Relaxed structures: RhCu11

In RhCu11, every Rh atom was replaced by Al, Co, Ru or Ir. Each began in the structure of RhCu11, and the atoms and the lattice relaxed within its symmetry.

RhCu11 (C2/m), relaxed in PBEsol (our DFT code):
{"group": "C2/m", "cell": {"a": 8.435, "b": 7.662, "c": 4.367, "beta": 100.96}, "sites": [["Cu", "2d", 0, 0.5, 0.5], ["Cu", "4g", 0, 0.3361, 0], ["Cu", "4h", 0, 0.1703, 0.5], ["Cu", "4i", 0.2486, 0.5, 0.2545], ["Cu", "8j", 0.2474, 0.3321, 0.75], ["Rh", "2a", 0, 0, 0]]}

RhCu11 (C2/m), relaxed in optPBE-vdW (VASP):
{"group": "C2/m", "cell": {"a": 8.635, "b": 7.851, "c": 4.461, "beta": 101.05}, "sites": [["Cu", "2d", 0, 0.5, 0.5], ["Cu", "4g", 0, 0.3356, 0], ["Cu", "4h", 0, 0.1701, 0.5], ["Cu", "4i", 0.2488, 0.5, 0.2536], ["Cu", "8j", 0.2479, 0.3324, 0.75], ["Rh", "2a", 0, 0, 0]]}

RhCu11 (C2/m), relaxed in r2SCAN+rVV10 (our DFT code):
{"group": "C2/m", "cell": {"a": 8.433, "b": 7.661, "c": 4.364, "beta": 101.0}, "sites": [["Cu", "2d", 0, 0.5, 0.5], ["Cu", "4g", 0, 0.3363, 0], ["Cu", "4h", 0, 0.1706, 0.5], ["Cu", "4i", 0.2484, 0.5, 0.255], ["Cu", "8j", 0.2472, 0.3319, 0.7499], ["Rh", "2a", 0, 0, 0]]}

RhCu11 (C2/m), relaxed in HSE06 (our DFT code):
{"group": "C2/m", "cell": {"a": 8.589, "b": 7.829, "c": 4.42, "beta": 101.36}, "sites": [["Cu", "2d", 0, 0.5, 0.5], ["Cu", "4g", 0, 0.3347, 0], ["Cu", "4h", 0, 0.1697, 0.5], ["Cu", "4i", 0.2493, 0.5, 0.2534], ["Cu", "8j", 0.2482, 0.3327, 0.7507], ["Rh", "2a", 0, 0, 0]]}

RhCu11 (C2/m), relaxed in BLYP (SIESTA):
{"group": "C2/m", "cell": {"a": 8.707, "b": 7.931, "c": 4.483, "beta": 101.28}, "sites": [["Cu", "2d", 0, 0.5, 0.5], ["Cu", "4g", 0, 0.3362, 0], ["Cu", "4h", 0, 0.1712, 0.5], ["Cu", "4i", 0.2486, 0.5, 0.2548], ["Cu", "8j", 0.2473, 0.3321, 0.7503], ["Rh", "2a", 0, 0, 0]]}

AlCu11 (C2/m), relaxed in PBEsol (our DFT code):
{"group": "C2/m", "cell": {"a": 8.406, "b": 7.583, "c": 4.403, "beta": 99.41}, "sites": [["Al", "2a", 0, 0, 0], ["Cu", "2d", 0, 0.5, 0.5], ["Cu", "4g", 0, 0.3349, 0], ["Cu", "4h", 0, 0.1685, 0.5], ["Cu", "4i", 0.2485, 0.5, 0.2514], ["Cu", "8j", 0.249, 0.3329, 0.7496]]}

AlCu11 (C2/m), relaxed in r2SCAN+rVV10 (our DFT code):
{"group": "C2/m", "cell": {"a": 8.401, "b": 7.577, "c": 4.401, "beta": 99.36}, "sites": [["Al", "2a", 0, 0, 0], ["Cu", "2d", 0, 0.5, 0.5], ["Cu", "4g", 0, 0.3349, 0], ["Cu", "4h", 0, 0.1685, 0.5], ["Cu", "4i", 0.2485, 0.5, 0.2515], ["Cu", "8j", 0.2491, 0.333, 0.7497]]}

AlCu11 (C2/m), relaxed in HSE06 (our DFT code):
{"group": "C2/m", "cell": {"a": 8.561, "b": 7.717, "c": 4.475, "beta": 99.27}, "sites": [["Al", "2a", 0, 0, 0], ["Cu", "2d", 0, 0.5, 0.5], ["Cu", "4g", 0, 0.3343, 0], ["Cu", "4h", 0, 0.1681, 0.5], ["Cu", "4i", 0.2492, 0.5, 0.2512], ["Cu", "8j", 0.2497, 0.3335, 0.75]]}

CoCu11 (C2/m), spin-polarized, relaxed in PBEsol (our DFT code):
{"group": "C2/m", "cell": {"a": 8.35, "b": 7.574, "c": 4.334, "beta": 100.57}, "sites": [["Co", "2a", 0, 0, 0], ["Cu", "2d", 0, 0.5, 0.5], ["Cu", "4g", 0, 0.3316, 0], ["Cu", "4h", 0, 0.1651, 0.5], ["Cu", "4i", 0.2494, 0, 0.752], ["Cu", "8j", 0.2492, 0.1659, 0.2494]]}

CoCu11 (C2/m), spin-polarized, relaxed in r2SCAN+rVV10 (our DFT code):
{"group": "C2/m", "cell": {"a": 8.361, "b": 7.581, "c": 4.359, "beta": 100.31}, "sites": [["Co", "2a", 0, 0, 0], ["Cu", "2d", 0, 0.5, 0.5], ["Cu", "4g", 0, 0.3333, 0], ["Cu", "4h", 0, 0.1667, 0.5], ["Cu", "4i", 0.25, 0.5, 0.2507], ["Cu", "8j", 0.2497, 0.3331, 0.7505]]}

CoCu11 (C2/m), spin-polarized, relaxed in HSE06 (our DFT code):
{"group": "C2/m", "cell": {"a": 8.528, "b": 7.743, "c": 4.454, "beta": 100.41}, "sites": [["Co", "2a", 0, 0, 0], ["Cu", "2d", 0, 0.5, 0.5], ["Cu", "4g", 0, 0.3338, 0], ["Cu", "4h", 0, 0.1673, 0.5], ["Cu", "4i", 0.2498, 0.5, 0.2517], ["Cu", "8j", 0.2491, 0.3327, 0.7504]]}

RuCu11 (C2/m), relaxed in PBEsol (our DFT code):
{"group": "C2/m", "cell": {"a": 8.463, "b": 7.699, "c": 4.343, "beta": 101.59}, "sites": [["Cu", "2d", 0, 0.5, 0.5], ["Cu", "4g", 0, 0.335, 0], ["Cu", "4h", 0, 0.1687, 0.5], ["Cu", "4i", 0.2489, 0.5, 0.2538], ["Cu", "8j", 0.2471, 0.3324, 0.7502], ["Ru", "2a", 0, 0, 0]]}

RuCu11 (C2/m), relaxed in r2SCAN+rVV10 (our DFT code):
{"group": "C2/m", "cell": {"a": 8.465, "b": 7.704, "c": 4.337, "beta": 101.75}, "sites": [["Cu", "2d", 0, 0.5, 0.5], ["Cu", "4g", 0, 0.3353, 0], ["Cu", "4h", 0, 0.1691, 0.5], ["Cu", "4i", 0.2489, 0.5, 0.2546], ["Cu", "8j", 0.2467, 0.3321, 0.7502], ["Ru", "2a", 0, 0, 0]]}

RuCu11 (C2/m), relaxed in HSE06 (our DFT code):
{"group": "C2/m", "cell": {"a": 8.645, "b": 7.872, "c": 4.38, "beta": 102.75}, "sites": [["Cu", "2d", 0, 0.5, 0.5], ["Cu", "4g", 0, 0.3329, 0], ["Cu", "4h", 0, 0.1678, 0.5], ["Cu", "4i", 0.2497, 0, 0.7468], ["Cu", "8j", 0.2473, 0.3329, 0.751], ["Ru", "2a", 0, 0, 0]]}

IrCu11 (C2/m), relaxed in PBEsol (our DFT code):
{"group": "C2/m", "cell": {"a": 8.46, "b": 7.68, "c": 4.37, "beta": 101.23}, "sites": [["Cu", "2d", 0, 0.5, 0.5], ["Cu", "4g", 0, 0.336, 0], ["Cu", "4h", 0, 0.1703, 0.5], ["Cu", "4i", 0.2483, 0.5, 0.2529], ["Cu", "8j", 0.2474, 0.3326, 0.7495], ["Ir", "2a", 0, 0, 0]]}

IrCu11 (C2/m), relaxed in optPBE-vdW (VASP):
{"group": "C2/m", "cell": {"a": 8.66, "b": 7.868, "c": 4.464, "beta": 101.38}, "sites": [["Cu", "2d", 0, 0.5, 0.5], ["Cu", "4g", 0, 0.3355, 0], ["Cu", "4h", 0, 0.1701, 0.5], ["Cu", "4i", 0.2485, 0.5, 0.2516], ["Cu", "8j", 0.2479, 0.3329, 0.7495], ["Ir", "2a", 0, 0, 0]]}

IrCu11 (C2/m), relaxed in r2SCAN+rVV10 (our DFT code):
{"group": "C2/m", "cell": {"a": 8.461, "b": 7.683, "c": 4.365, "beta": 101.35}, "sites": [["Cu", "2d", 0, 0.5, 0.5], ["Cu", "4g", 0, 0.3362, 0], ["Cu", "4h", 0, 0.1707, 0.5], ["Cu", "4i", 0.2482, 0.5, 0.2533], ["Cu", "8j", 0.2471, 0.3324, 0.7495], ["Ir", "2a", 0, 0, 0]]}

IrCu11 (C2/m), relaxed in HSE06 (our DFT code):
{"group": "C2/m", "cell": {"a": 8.629, "b": 7.845, "c": 4.416, "beta": 102.21}, "sites": [["Cu", "2d", 0, 0.5, 0.5], ["Cu", "4g", 0, 0.3341, 0], ["Cu", "4h", 0, 0.1691, 0.5], ["Cu", "4i", 0.2496, 0.5, 0.2515], ["Cu", "8j", 0.2481, 0.3333, 0.7506], ["Ir", "2a", 0, 0, 0]]}

IrCu11 (C2/m), relaxed in BLYP (SIESTA):
{"group": "C2/m", "cell": {"a": 8.733, "b": 7.948, "c": 4.482, "beta": 101.77}, "sites": [["Cu", "2d", 0, 0.5, 0.5], ["Cu", "4g", 0, 0.3358, 0], ["Cu", "4h", 0, 0.171, 0.5], ["Cu", "4i", 0.2483, 0.5, 0.2523], ["Cu", "8j", 0.2475, 0.3329, 0.7498], ["Ir", "2a", 0, 0, 0]]}
